Relaxed structures: Fm-3m Cu(111) on Cc Ga2Se3(010)

15 cells of Cu(111) on 2 of Ga2Se3(010), with [2-31] along [100]; the film is strained by +1.8% and +0.0% in the plane and −0.5% along its normal. The learned potential PET-MAD placed the film on the substrate, for up to three pairs of terminations. DFT then relaxed up to 6 Å on each side of the interface, with the rest of the substrate held and the rest of the film rigid, and the same atoms of each slab alone.

The interface (Cu90Ga32Se48), relaxed in r2SCAN+rVV10:
170
Lattice="-2.1419 6.3271 0 -11.1735 -6.3271 0 0 0 48" pbc="T T F"
Se -8.973 -0.99 7.132
Se -2.316 -0.99 7.132
Se -11.057 -4.035 7.285
Se -6.541 2.292 7.285
Ga -7.025 0.073 7.74
Ga -0.367 0.073 7.74
Se -7.882 -4.092 9.117
Se -3.367 2.235 9.117
Ga -9.893 -0.25 9.201
Ga -3.235 -0.25 9.201
Ga -7.713 2.98 9.221
Ga -1.055 2.98 9.221
Se -12.258 -0.918 9.406
Se -5.601 -0.918 9.406
Ga -8.903 -3.163 11.144
Ga -4.388 3.164 11.144
Se -11.131 -4.215 11.234
Se -8.828 -0.834 11.216
Se -2.171 -0.834 11.216
Se -6.615 2.112 11.234
Se -7.808 -4.217 13.078
Ga -5.594 -3.162 13.142
Se -12.123 -0.83 13.098
Se -5.466 -0.83 13.098
Se -3.293 2.11 13.078
Ga -1.078 3.166 13.142
Se -8.963 -0.901 14.96
Se -2.306 -0.901 14.96
Ga -6.62 -0.192 15.035
Ga -2.104 6.135 15.035
Ga -8.878 -3.356 15.107
Ga -4.362 2.971 15.107
Se -11.221 -4.064 15.182
Se -6.705 2.263 15.182
Se -7.724 -3.994 17.044
Ga -9.993 0.002 17
Ga -3.336 0.002 17
Se -3.208 2.333 17.044
Se -12.208 -1.053 17.064
Se -5.551 -1.053 17.064
Se -11.052 -3.994 18.93
Se -8.879 -1.053 18.91
Se -2.222 -1.053 18.91
Se -6.537 2.333 18.93
Ga -6.665 0.002 18.974
Ga -0.007 0.002 18.974
Se -7.892 -4.064 20.792
Se -3.377 2.263 20.792
Ga -9.949 -0.192 20.939
Ga -3.291 -0.192 20.939
Ga -7.691 2.971 20.867
Ga -1.033 2.971 20.867
Se -12.292 -0.901 21.014
Se -5.635 -0.901 21.014
Ga -8.923 -3.162 22.832
Ga -4.407 3.166 22.832
Se -11.137 -4.217 22.896
Se -8.794 -0.83 22.876
Se -2.137 -0.83 22.876
Se -6.621 2.11 22.896
Se -7.821 -4.214 24.741
Se -12.165 -0.836 24.719
Se -5.447 -0.824 24.673
Se -3.304 2.105 24.75
Ga -5.605 -3.143 24.794
Ga -1.083 3.167 24.814
Se -9.005 -0.839 26.517
Se -2.327 -0.845 26.578
Ga -6.64 -0.196 26.584
Ga -8.948 -3.267 26.692
Ga -4.432 3.059 26.694
Ga -2.085 6.108 26.707
Se -6.739 2.266 26.838
Se -11.249 -4.075 26.87
Se -7.716 -4.033 28.606
Se -5.687 -1.057 28.635
Se -12.106 -1.058 28.674
Se -3.346 2.217 28.677
Ga -3.247 -0.384 28.808
Ga -9.659 -0.232 28.798
Cu -8.876 -3.871 30.73
Cu -6.598 -2.647 30.706
Cu -6.579 -0.105 30.7
Cu -4.305 3.675 30.66
Cu -11.093 -5.17 30.801
Cu -11.042 -2.65 30.786
Cu -4.314 -1.407 30.839
Cu -8.835 -1.347 30.79
Cu -8.749 1.133 30.805
Cu -4.369 1.171 30.788
Cu -6.554 2.414 30.815
Cu -2.054 2.419 30.807
Cu -2.092 4.97 30.779
Cu -11.052 -0.083 30.861
Cu -2.119 -0.14 30.872
Cu -10.287 -3.92 32.779
Cu -8.064 -2.646 32.771
Cu -10.283 -1.397 32.839
Cu -5.847 -1.407 32.781
Cu -12.489 -0.133 32.845
Cu -8.015 -0.128 32.814
Cu -10.252 1.149 32.825
Cu -5.811 1.114 32.791
Cu -1.371 1.132 32.826
Cu -8.024 2.409 32.792
Cu -3.569 2.402 32.797
Cu -5.747 3.656 32.807
Cu -1.337 3.674 32.812
Cu -3.525 4.9 32.812
Cu -3.628 -0.115 32.855
Cu -11.751 -3.95 34.843
Cu -7.322 -3.947 34.848
Cu -9.517 -2.691 34.846
Cu -5.088 -2.686 34.839
Cu -2.851 -1.423 34.85
Cu -7.259 1.123 34.847
Cu -5.029 2.368 34.845
Cu -9.565 -5.21 34.862
Cu -11.735 -1.427 34.868
Cu -7.292 -1.423 34.852
Cu -9.49 -0.152 34.854
Cu -5.077 -0.164 34.865
Cu -0.625 -0.157 34.861
Cu -2.822 1.113 34.862
Cu -2.791 3.63 34.863
Cu -11.021 -5.235 36.896
Cu -8.786 -3.97 36.896
Cu -10.99 -2.704 36.896
Cu -6.551 -2.704 36.896
Cu -8.755 -1.439 36.896
Cu -4.317 -1.439 36.896
Cu -10.959 -0.174 36.896
Cu -6.521 -0.174 36.896
Cu -2.082 -0.174 36.896
Cu -8.724 1.092 36.896
Cu -4.286 1.092 36.896
Cu -6.49 2.357 36.896
Cu -2.051 2.357 36.896
Cu -4.255 3.623 36.896
Cu -2.02 4.888 36.896
Cu -10.255 -3.972 38.917
Cu -8.02 -2.706 38.917
Cu -10.224 -1.441 38.917
Cu -5.785 -1.441 38.917
Cu -12.427 -0.175 38.917
Cu -7.989 -0.175 38.917
Cu -3.55 -0.175 38.917
Cu -10.193 1.09 38.917
Cu -5.754 1.09 38.917
Cu -1.316 1.09 38.917
Cu -7.958 2.355 38.917
Cu -3.52 2.355 38.917
Cu -5.723 3.621 38.917
Cu -1.285 3.621 38.917
Cu -3.488 4.886 38.917
Cu -9.522 -5.247 40.93
Cu -11.726 -3.981 40.93
Cu -7.287 -3.981 40.93
Cu -9.491 -2.716 40.93
Cu -5.053 -2.716 40.93
Cu -11.695 -1.45 40.93
Cu -7.256 -1.45 40.93
Cu -2.818 -1.45 40.93
Cu -9.46 -0.185 40.93
Cu -5.022 -0.185 40.93
Cu -0.583 -0.185 40.93
Cu -7.226 1.081 40.93
Cu -2.787 1.081 40.93
Cu -4.991 2.346 40.93
Cu -2.756 3.611 40.93

The strained slab of Fm-3m Cu(111) alone (Cu90), relaxed in r2SCAN+rVV10:
90
Lattice="-2.1419 6.3271 0 -11.1735 -6.3271 0 0 0 24" pbc="T T F"
Cu -11.099 -5.168 6.923
Cu -8.864 -3.903 6.923
Cu -11.068 -2.638 6.923
Cu -6.63 -2.638 6.923
Cu -8.834 -1.372 6.923
Cu -4.395 -1.372 6.923
Cu -11.037 -0.107 6.923
Cu -6.599 -0.107 6.923
Cu -2.161 -0.107 6.923
Cu -8.802 1.158 6.923
Cu -4.364 1.158 6.923
Cu -6.568 2.424 6.923
Cu -2.129 2.424 6.923
Cu -4.333 3.689 6.923
Cu -2.098 4.955 6.923
Cu -10.327 -3.918 8.939
Cu -8.092 -2.652 8.939
Cu -10.296 -1.387 8.939
Cu -5.857 -1.387 8.939
Cu -12.5 -0.121 8.939
Cu -8.061 -0.121 8.939
Cu -3.623 -0.122 8.939
Cu -10.265 1.144 8.939
Cu -5.827 1.144 8.939
Cu -1.388 1.144 8.939
Cu -8.03 2.409 8.939
Cu -3.592 2.409 8.939
Cu -5.795 3.674 8.939
Cu -1.357 3.675 8.939
Cu -3.562 4.94 8.939
Cu -9.583 -5.207 10.973
Cu -11.787 -3.942 10.973
Cu -7.349 -3.941 10.973
Cu -9.552 -2.676 10.973
Cu -5.114 -2.676 10.973
Cu -11.756 -1.411 10.974
Cu -7.318 -1.411 10.974
Cu -2.879 -1.411 10.974
Cu -9.521 -0.145 10.974
Cu -5.083 -0.145 10.974
Cu -0.645 -0.145 10.974
Cu -7.287 1.121 10.974
Cu -2.848 1.12 10.974
Cu -5.052 2.385 10.973
Cu -2.817 3.651 10.973
Cu -11.05 -5.218 13.011
Cu -8.816 -3.953 13.011
Cu -11.02 -2.687 13.011
Cu -6.581 -2.687 13.011
Cu -8.785 -1.422 13.011
Cu -4.346 -1.422 13.011
Cu -10.989 -0.156 13.011
Cu -6.55 -0.156 13.011
Cu -2.112 -0.156 13.011
Cu -8.754 1.109 13.011
Cu -4.316 1.109 13.011
Cu -6.519 2.374 13.011
Cu -2.081 2.374 13.011
Cu -4.285 3.64 13.011
Cu -2.05 4.905 13.011
Cu -10.284 -3.955 15.032
Cu -8.05 -2.689 15.032
Cu -10.253 -1.424 15.032
Cu -5.815 -1.424 15.032
Cu -12.457 -0.158 15.032
Cu -8.019 -0.158 15.032
Cu -3.58 -0.158 15.032
Cu -10.222 1.107 15.032
Cu -5.784 1.107 15.032
Cu -1.345 1.107 15.032
Cu -7.988 2.373 15.032
Cu -3.549 2.373 15.032
Cu -5.753 3.638 15.032
Cu -1.314 3.638 15.032
Cu -3.518 4.903 15.032
Cu -9.552 -5.229 17.045
Cu -11.755 -3.964 17.045
Cu -7.317 -3.964 17.045
Cu -9.521 -2.699 17.045
Cu -5.082 -2.699 17.045
Cu -11.725 -1.433 17.045
Cu -7.286 -1.433 17.045
Cu -2.848 -1.433 17.045
Cu -9.49 -0.168 17.045
Cu -5.051 -0.168 17.045
Cu -0.613 -0.168 17.045
Cu -7.255 1.098 17.045
Cu -2.817 1.098 17.045
Cu -5.021 2.363 17.045
Cu -2.786 3.628 17.045
